Relaxed structures from a DFT study of these cases:
- solid Zr(C14H20OSi2)Br2 (C14H20OSi2 has SMILES C[Si](C)(O[Si](C)(C)[c-]1cccc1)[c-]1cccc1); molecular crystal, 4 formula units per primitive cell
- gaseous Zr(C14H20OSi2)Br2 (C14H20OSi2 has SMILES C[Si](C)(O[Si](C)(C)[c-]1cccc1)[c-]1cccc1); 4 formula units per primitive cell

They can include metastable forms, forms that only their symmetry keeps from distorting, and reference structures, such as a clean host or a free molecule. Many lattices were held, and may come from another functional.

The crystal (Zr(C14H20OSi2)Br2), relaxed in rev-vdW-DF2 with the lattice free:
{"group": "P2_1/c", "cell": {"a": 13.547, "b": 8.543, "c": 15.382, "beta": 96.65}, "sites": [["Br", "4e", 0.1558, 0.5994, 0.8408], ["Br", "4e", 0.372, 0.14, 0.4755], ["C", "4e", 0.009, 0.0459, 0.1324], ["C", "4e", 0.0823, 0.1838, 0.5234], ["C", "4e", 0.1505, 0.229, 0.7866], ["C", "4e", 0.1879, 0.2456, 0.2041], ["C", "4e", 0.1997, 0.7052, 0.0994], ["C", "4e", 0.2215, 0.1456, 0.8429], ["C", "4e", 0.283, 0.1789, 0.7109], ["C", "4e", 0.3047, 0.1157, 0.7962], ["C", "4e", 0.3529, 0.5712, 0.6904], ["C", "4e", 0.3555, 0.6321, 0.4972], ["C", "4e", 0.3648, 0.6701, 0.7664], ["C", "4e", 0.4258, 0.0504, 0.207], ["C", "4e", 0.4393, 0.6076, 0.8284], ["C", "4e", 0.4772, 0.0302, 0.2918], ["H", "4e", 0.0315, 0.5623, 0.6682], ["H", "4e", 0.0349, 0.6163, 0.3259], ["H", "4e", 0.035, 0.0986, 0.5532], ["H", "4e", 0.0393, 0.2298, 0.4636], ["H", "4e", 0.041, 0.5154, 0.4269], ["H", "4e", 0.0798, 0.2276, 0.3037], ["H", "4e", 0.147, 0.6835, 0.0406], ["H", "4e", 0.1475, 0.1211, 0.5045], ["H", "4e", 0.1577, 0.7121, 0.1566], ["H", "4e", 0.2154, 0.1133, 0.9105], ["H", "4e", 0.2494, 0.6026, 0.1082], ["H", "4e", 0.312, 0.6646, 0.4347], ["H", "4e", 0.3205, 0.7262, 0.2755], ["H", "4e", 0.3301, 0.1706, 0.6584], ["H", "4e", 0.3732, 0.0564, 0.8219], ["H", "4e", 0.3949, 0.5211, 0.4883], ["H", "4e", 0.4113, 0.7243, 0.5147], ["H", "4e", 0.4397, 0.143, 0.1614], ["H", "4e", 0.4619, 0.652, 0.894], ["H", "4e", 0.4654, 0.6068, 0.1761], ["O", "4e", 0.1965, 0.0375, 0.0582], ["Si", "4e", 0.1192, 0.1564, 0.103], ["Si", "4e", 0.272, 0.6123, 0.585], ["Zr", "4e", 0.2991, 0.0912, 0.3121]]}

A free molecule (2 Br, 14 C, 20 H, 1 O, 2 Si and 1 Zr atoms), relaxed in rev-vdW-DF2:
40
pbc="F F F"
H -0.9 -1.527 3.555
H -1.907 -2.51 2.468
H -1.929 -0.734 2.332
H 0.557 -4.137 1.41
H 1.594 -3.258 2.565
H 1.997 -3.264 0.83
H 0.081 3.167 2.45
H 0.261 1.776 3.544
H -1.044 1.791 2.326
H 3.597 1.31 0.809
H 3.286 1.575 2.542
H 3.019 2.896 1.374
H -2.915 -2.043 -2.81
H -0.417 -1.846 -3.805
H 0.808 1.691 -3.818
H -1.026 3.398 -2.823
H -2.762 -1.904 -0.135
H 1.286 -1.626 -1.732
H 2.015 0.47 -1.745
H -0.983 3.202 -0.147
Br -2.425 0.83 -3.915
Br -3.04 1.058 0.015
O 1.158 -0.4 1.497
C -1.282 -1.604 2.525
C 1.164 -3.23 1.551
C 0.005 2.069 2.513
C 2.928 1.809 1.527
C -2.004 -1.953 -2.224
C -0.684 -1.838 -2.75
C 0.596 1.853 -2.763
C -0.366 2.764 -2.237
C -1.918 -1.876 -0.819
C 0.203 -1.695 -1.659
C 1.208 1.195 -1.671
C -0.341 2.655 -0.832
C -0.549 -1.684 -0.436
C 0.616 1.658 -0.448
Si 0.135 -1.689 1.31
Si 1.162 1.245 1.298
Zr -1.179 0.405 -1.677
